Relaxed crystal structures

FeCuC (R-3m), relaxed in r2SCAN:
{"group": "R-3m", "cell": {"a": 2.478, "c": 41.011}, "sites": [["Fe", "6c", 0, 0, 0.1933], ["Cu", "6c", 0, 0, 0.0881], ["C", "6c", 0, 0, 0.3333]]}

FeCuC (P-3m1), relaxed in r2SCAN:
{"group": "P-3m1", "cell": {"a": 2.489, "c": 37.598}, "sites": [["Fe", "2d", "1/3", "2/3", 0.0289], ["Fe", "2c", 0, 0, 0.0868], ["Fe", "2d", "2/3", "1/3", 0.1446], ["Cu", "2d", "1/3", "2/3", 0.2015], ["Cu", "2c", 0, 0, 0.257], ["Cu", "2d", "2/3", "1/3", 0.3121], ["C", "2d", "2/3", "1/3", 0.4061], ["C", "2c", 0, 0, 0.4061], ["C", "2d", "1/3", "2/3", 0.5]]}

FeCuC (P3m1), relaxed in r2SCAN:
{"group": "P3m1", "cell": {"a": 2.499, "c": 35.997}, "sites": [["Fe", "1a", 0, 0, 0], ["Fe", "1b", "1/3", "2/3", 0.0603], ["Fe", "1c", "2/3", "1/3", 0.1206], ["Fe", "1a", 0, 0, 0.1808], ["Fe", "1b", "1/3", "2/3", 0.2412], ["Fe", "1c", "2/3", "1/3", 0.3017], ["C", "1c", "2/3", "1/3", 0.3607], ["C", "1a", 0, 0, 0.3598], ["C", "1a", 0, 0, 0.4563], ["C", "1b", "1/3", "2/3", 0.4563], ["C", "1a", 0, 0, 0.5545], ["C", "1c", "2/3", "1/3", 0.5545], ["Cu", "1a", 0, 0, 0.6523], ["Cu", "1b", "1/3", "2/3", 0.7096], ["Cu", "1c", "2/3", "1/3", 0.7672], ["Cu", "1a", 0, 0, 0.8248], ["Cu", "1b", "1/3", "2/3", 0.8827], ["Cu", "1c", "2/3", "1/3", 0.9407]]}

FeCuC (C2/m), relaxed in r2SCAN:
{"group": "C2/m", "cell": {"a": 4.268, "b": 2.521, "c": 37.454, "beta": 90.39}, "sites": [["Fe", "4i", 0.2517, 0, 0.0286], ["Fe", "4i", 0.7537, 0, 0.0857], ["Fe", "4i", 0.2472, 0, 0.1426], ["Cu", "4i", 0.5996, 0, 0.1997], ["Cu", "4i", 0.9416, 0, 0.2554], ["Cu", "4i", 0.284, 0, 0.3106], ["C", "4i", 0.3363, 0, 0.4052], ["C", "4i", 1.0021, 0, 0.4052], ["C", "4i", 0.3329, 0, 0.5]]}

FeCuC (C2/m), relaxed in r2SCAN:
{"group": "C2/m", "cell": {"a": 4.27, "b": 2.525, "c": 109.405, "beta": 90.18}, "sites": [["Fe", "4i", 0.2507, 0, 0.0098], ["Fe", "4i", 0.7519, 0, 0.0294], ["Fe", "4i", 0.2528, 0, 0.049], ["Fe", "4i", 0.7537, 0, 0.0685], ["Fe", "4i", 0.2547, 0, 0.0881], ["Fe", "4i", 0.756, 0, 0.1077], ["Fe", "4i", 0.2568, 0, 0.1273], ["Fe", "4i", 0.7556, 0, 0.1468], ["Fe", "4i", 0.2466, 0, 0.1663], ["Cu", "4i", 0.5961, 0, 0.1859], ["Cu", "4i", 0.9376, 0, 0.205], ["Cu", "4i", 0.2797, 0, 0.224], ["Cu", "4i", 0.6215, 0, 0.2431], ["Cu", "4i", 0.9633, 0, 0.2621], ["Cu", "4i", 0.3061, 0, 0.2811], ["Cu", "4i", 0.6485, 0, 0.3002], ["Cu", "4i", 0.9902, 0, 0.3191], ["Cu", "4i", 0.3318, 0, 0.338], ["C", "4i", 0.3225, 0, 0.3703], ["C", "4i", 0.6567, 0, 0.3703], ["C", "4i", 0.3314, 0, 0.4028], ["C", "4i", 0.9972, 0, 0.4028], ["C", "4i", 0.3399, 0, 0.4352], ["C", "4i", 0.6741, 0, 0.4352], ["C", "4i", 0.3345, 0, 0.4676], ["C", "4i", 1.0003, 0, 0.4676], ["C", "4i", 0.3329, 0, 0.5]]}

FeCuC (P-1), relaxed in r2SCAN:
{"group": "P-1", "cell": {"a": 4.201, "b": 2.463, "c": 39.117, "alpha": 90.43, "beta": 87.19, "gamma": 90}, "sites": [["Fe", "2i", 0.2432, 0.1587, 0.0149], ["Fe", "2i", 0.7298, 0.4761, 0.0441], ["Fe", "2i", 0.2164, 0.7939, 0.0734], ["Fe", "2i", 0.7028, 0.1226, 0.1031], ["Fe", "2i", 0.189, 0.4286, 0.1332], ["Fe", "2i", 0.6764, 0.7857, 0.1606], ["Cu", "2i", 0.1613, 0.9976, 0.1937], ["Cu", "2i", 0.6501, 0.4159, 0.2183], ["Cu", "2i", 0.6246, 0.965, 0.2739], ["Cu", "2i", 0.1345, 0.4916, 0.2522], ["Cu", "2i", 0.1079, 0.9888, 0.3106], ["Cu", "2i", 0.6001, 0.483, 0.3279], ["C", "2i", 0.3748, -0.0092, 0.4098], ["C", "2i", 0.0409, -0.0091, 0.4098], ["C", "2i", 0.8752, 0.4908, 0.4098], ["C", "2i", 0.541, 0.4908, 0.4097], ["C", "2i", 0.3329, 0, 0.5], ["C", "2i", 0.833, 0.5, 0.5]]}

FeCuC (P21/m), relaxed in r2SCAN:
{"group": "P2_1/m", "cell": {"a": 2.467, "b": 4.204, "c": 76.894, "beta": 90.62}, "sites": [["Fe", "2e", 0.16, 0.25, 0.0075], ["Fe", "2e", 0.4798, 0.75, 0.0224], ["Fe", "2e", 0.7994, 0.25, 0.0374], ["Fe", "2e", 0.1193, 0.75, 0.0523], ["Fe", "2e", 0.4373, 0.25, 0.0673], ["Fe", "2e", 0.7568, 0.75, 0.0822], ["Fe", "2e", 0.0751, 0.25, 0.0972], ["Fe", "2e", 0.3931, 0.75, 0.112], ["Fe", "2e", 0.712, 0.25, 0.1269], ["Fe", "2e", 0.042, 0.75, 0.1419], ["Fe", "2e", 0.3474, 0.25, 0.1573], ["Fe", "2e", 0.707, 0.75, 0.1711], ["Cu", "2e", 0.9166, 0.25, 0.188], ["Cu", "2e", 0.3372, 0.75, 0.2004], ["Cu", "2e", 0.4159, 0.25, 0.2176], ["Cu", "2e", 0.8887, 0.75, 0.2288], ["Cu", "2e", 0.9212, 0.25, 0.2466], ["Cu", "2e", 0.4139, 0.75, 0.2572], ["Cu", "2e", 0.4289, 0.25, 0.2754], ["Cu", "2e", 0.9289, 0.75, 0.2857], ["Cu", "2e", 0.9376, 0.25, 0.3042], ["Cu", "2e", 0.4401, 0.75, 0.314], ["Cu", "2e", 0.4471, 0.25, 0.3335], ["Cu", "2e", 0.9496, 0.75, 0.3415], ["C", "4f", 0.9603, 0.5828, 0.384], ["C", "4f", 0.4603, 0.083, 0.3841], ["C", "4f", 0.4756, 0.5829, 0.4305], ["C", "4f", 0.9756, 0.0829, 0.4305], ["C", "4f", 0.9916, 0.5829, 0.4768], ["C", "4f", 0.4916, 0.0829, 0.4768]]}

FeCuC (Pm), relaxed in r2SCAN:
{"group": "Pm", "cell": {"a": 2.472, "b": 4.206, "c": 38.113, "beta": 88.7}, "sites": [["Fe", "1a", 0.269, 0, 0.835], ["Fe", "1b", 0.6322, 0.5, 0.864], ["Fe", "1a", 0.9201, 0, 0.894], ["Fe", "1b", 0.2329, 0.5, 0.9246], ["Fe", "1a", 0.5429, 0, 0.9546], ["Fe", "1b", 0.8427, 0.5, 0.9846], ["Fe", "1a", 0.1468, 0, 0.0149], ["Fe", "1b", 0.4495, 0.5, 0.0447], ["Fe", "1a", 0.7522, 0, 0.0748], ["Fe", "1b", 0.0667, 0.5, 0.105], ["Fe", "1a", 0.3557, 0, 0.1359], ["Fe", "1b", 0.703, 0.5, 0.1638], ["Cu", "1a", 0.8905, 0, 0.1979], ["Cu", "1b", 0.2988, 0.5, 0.2228], ["Cu", "1a", 0.3605, 0, 0.2576], ["Cu", "1b", 0.8206, 0.5, 0.2801], ["Cu", "1a", 0.8377, 0, 0.3161], ["Cu", "1b", 0.3177, 0.5, 0.3374], ["Cu", "1a", 0.3163, 0, 0.3741], ["Cu", "1b", 0.8045, 0.5, 0.3948], ["Cu", "1a", 0.7956, 0, 0.4321], ["Cu", "1b", 0.2871, 0.5, 0.4518], ["Cu", "1a", 0.2746, 0, 0.491], ["Cu", "1b", 0.7685, 0.5, 0.5073], ["C", "2c", 0.74, 0.3328, 0.5929], ["C", "2c", 0.24, 0.167, 0.593], ["C", "2c", 0.2075, 0.3329, 0.6861], ["C", "2c", 0.7075, 0.1671, 0.6861], ["C", "2c", 0.6748, 0.3328, 0.7786], ["C", "2c", 0.1765, 0.168, 0.7781]]}

FeCuC (P3m1), relaxed in r2SCAN:
{"group": "P3m1", "cell": {"a": 2.827, "c": 8.488}, "sites": [["Fe", "1a", 0, 0, 0], ["C", "1b", "1/3", "2/3", 0.1046], ["Fe", "1c", "2/3", "1/3", 0.2566], ["C", "1a", 0, 0, 0.3887], ["Cu", "1b", "1/3", "2/3", 0.5325], ["Cu", "1c", "2/3", "1/3", 0.7612]]}

FeCuC (P-1), relaxed in r2SCAN:
{"group": "P-1", "cell": {"a": 2.467, "b": 4.204, "c": 76.691, "alpha": 89.71, "beta": 90.63, "gamma": 90}, "sites": [["Fe", "2i", 0.16, 0.2493, 0.0075], ["Fe", "2i", 0.4798, 0.7479, 0.0225], ["Fe", "2i", 0.7995, 0.2465, 0.0374], ["Fe", "2i", 0.1195, 0.7451, 0.0525], ["Fe", "2i", 0.4376, 0.2438, 0.0674], ["Fe", "2i", 0.7572, 0.7424, 0.0824], ["Fe", "2i", 0.0756, 0.241, 0.0974], ["Fe", "2i", 0.3937, 0.7396, 0.1123], ["Fe", "2i", 0.7127, 0.2382, 0.1273], ["Fe", "2i", 0.0428, 0.7369, 0.1423], ["Fe", "2i", 0.3483, 0.2355, 0.1577], ["Fe", "2i", 0.7081, 0.7342, 0.1715], ["Cu", "2i", 0.9175, 0.2326, 0.1885], ["Cu", "2i", 0.3383, 0.7315, 0.2009], ["Cu", "2i", 0.4168, 0.2299, 0.2182], ["Cu", "2i", 0.8898, 0.7289, 0.2294], ["Cu", "2i", 0.9222, 0.2273, 0.2473], ["Cu", "2i", 0.415, 0.7263, 0.2579], ["Cu", "2i", 0.43, 0.2246, 0.2762], ["Cu", "2i", 0.9301, 0.7237, 0.2865], ["Cu", "2i", 0.9389, 0.2219, 0.305], ["Cu", "2i", 0.4414, 0.721, 0.3148], ["Cu", "2i", 0.4486, 0.2193, 0.3343], ["Cu", "2i", 0.9512, 0.7186, 0.3424], ["C", "2i", 0.964, 0.6778, 0.3849], ["C", "2i", 0.964, 0.0121, 0.385], ["C", "2i", 0.464, 0.1778, 0.385], ["C", "2i", 0.464, 0.5118, 0.385], ["C", "2i", 0.4787, 0.5073, 0.431], ["C", "2i", 0.4787, 0.8415, 0.431], ["C", "2i", 0.9787, 1.0073, 0.431], ["C", "2i", 0.9787, 0.3415, 0.431], ["C", "2i", 0.9927, 0.6677, 0.477], ["C", "2i", 0.9927, 0.0019, 0.477], ["C", "2i", 0.4927, 0.1677, 0.477], ["C", "2i", 0.4927, 0.5019, 0.477]]}

FeCuC (P-1), relaxed in r2SCAN:
{"group": "P-1", "cell": {"a": 2.465, "b": 4.203, "c": 51.634, "alpha": 90.46, "beta": 90.38, "gamma": 90}, "sites": [["Fe", "2i", -0.0162, 0.2642, 0.1451], ["Fe", "2i", 0.0858, 0.2424, 0.9222], ["Fe", "2i", 0.1544, 0.7489, 0.9889], ["Fe", "2i", 0.2245, 0.2555, 0.0557], ["Fe", "2i", 0.2818, 0.762, 0.1224], ["Fe", "2i", 0.3672, 0.2338, 0.8342], ["Fe", "2i", 0.3968, 0.7402, 0.9], ["Fe", "2i", 0.4656, 0.2467, 0.9667], ["Cu", "2i", 0.0512, 0.727, 0.765], ["Cu", "2i", -0.0271, 0.7788, 0.2937], ["Cu", "2i", -0.0297, 0.2815, 0.3222], ["Cu", "2i", 0.018, 0.7705, 0.2094], ["Cu", "2i", 0.4311, 0.2687, 0.1909], ["Cu", "2i", 0.5254, 0.2174, 0.6653], ["Cu", "2i", 0.5179, 0.2254, 0.7483], ["Cu", "2i", 0.5391, 0.7228, 0.7216], ["C", "2i", 0.4849, 0.4891, 0.3974], ["C", "2i", 0.4848, 0.8234, 0.3974], ["C", "2i", -0.0047, 0.6622, 0.4658], ["C", "2i", -0.0047, 0.9963, 0.4658], ["C", "2i", 0.5047, 0.5037, 0.5342], ["C", "2i", 0.5047, 0.8378, 0.5342], ["C", "2i", 0.0151, 0.6767, 0.6025], ["C", "2i", 0.0151, 1.0106, 0.6026]]}
